Relaxed structures from a DFT study of these cases:
- an inhibitor layer of hexamethyldisilazane (bound by SiMe3(NHSiMe3) + H* → SiC3H9* + SiC3H11N) on amorphous SiO2 with 4.1 OH per nm²
- a full inhibitor layer of hexamethyldisilazane (bound by SiMe3(NHSiMe3) + H* → SiC3H9* + SiC3H11N) on amorphous SiO2 with 4.1 OH per nm²

They can include metastable forms and reference structures, such as a clean host or a free molecule. Learned potentials proposed many of the starting structures, and made any amorphous part.

A slab (H12O60Si29), relaxed in r2SCAN+rVV10 with the first 34 atoms held:
101
Lattice="12.0481 0 0 -0.1842 12.0409 0 0 0 27.5" pbc="T T F"
H 6.495 8.504 6
H 1.397 2.37 6.221
H 5.891 4.253 6.189
H 11.44 11.547 6.235
O 0.269 11.591 6.618
O 0.771 2.226 6.933
O 8.161 3.645 7.092
H 10.633 4.226 7.212
Si 6.606 3.958 7.436
Si 6.571 8.685 7.449
Si 0.771 0.764 7.654
O 7.192 10.182 7.743
H 2.94 4.14 7.884
Si 9.444 3.98 8.027
O 5.941 2.668 8.148
O 7.549 7.546 8.092
O 5.076 8.57 8.086
O 2.237 0.405 8.21
O 6.488 5.182 8.481
O 9.145 0.083 8.704
O 11.695 0.874 8.784
O 9.067 5.368 8.81
O 3.884 10.753 8.875
O 9.703 2.679 8.951
Si 7.654 6.183 8.968
Si 7.948 10.878 9
Si 3.326 0.06 9.347
Si 10.2 1.178 9.301
Si 4.285 9.267 9.312
O 8.806 9.659 9.647
O 2.968 8.441 9.835
O 6.863 11.426 10.101
O 5.329 9.28 10.562
O 2.308 11.819 10.685
Si 3.013 4.294 9.331
O 3.009 5.891 9.461
O 4.471 1.164 9.661
Si 5.366 2.515 9.669
O 4.383 3.746 9.988
O 1.805 3.596 10.161
O 7.319 6.419 10.535
Si 2.851 7.02 10.573
O 6.531 2.625 10.807
O 10.349 1.09 10.902
Si 9.2 9.471 11.213
O 1.41 6.788 11.284
O 10.69 9.986 11.492
O 11.73 3.267 11.562
O 4.136 7.028 11.576
Si 1.297 3.308 11.675
O 9 7.959 11.714
Si 7.109 11.489 11.705
O 9.046 3.175 11.784
Si 10.452 2.351 11.923
Si 4.96 8.402 11.91
O 7.96 0.862 12.041
Si 7.609 2.436 12.01
Si 7.653 7.084 11.964
Si 2.016 0.282 12.143
O 8.187 10.365 12.102
O 1.953 1.915 12.221
O 0.341 11.779 12.37
O 6.407 8.001 12.49
O 1.687 4.571 12.653
Si 1.179 6.122 12.75
O 5.868 11.315 12.727
O 3.964 9.257 12.846
Si 11.435 10.566 12.802
O 7.932 6.049 13.168
O 2.773 11.626 13.268
O 10.722 1.805 13.411
O 11.714 6.151 13.355
O 0.24 9.306 13.351
O 7.125 2.766 13.519
O 1.969 7.167 13.726
O 10.373 11.209 13.867
Si 3.376 10.279 13.956
Si 1.183 8.459 14.366
Si 5.957 11.279 14.379
Si 10.294 0.669 14.478
H 8.027 10.426 14.522
Si 8.236 6.468 14.722
O 9.703 7.189 14.738
O 8.743 0.948 14.816
Si 11.199 6.628 14.839
O 6.223 0.733 14.944
Si 7.378 1.858 14.869
O 2.289 9.502 14.884
O 7.14 10.269 14.865
O 4.581 10.671 14.938
H 7.035 8.349 15.136
O 7.115 7.41 15.365
O 0.158 7.771 15.428
O 8.354 5.117 15.625
O 11.21 0.754 15.808
O 11.131 5.354 15.863
H 9.247 4.966 15.972
H 7.536 3.708 16.055
O 7.319 2.764 16.181
H 11.935 5.047 16.285
H 10.904 1.298 16.534
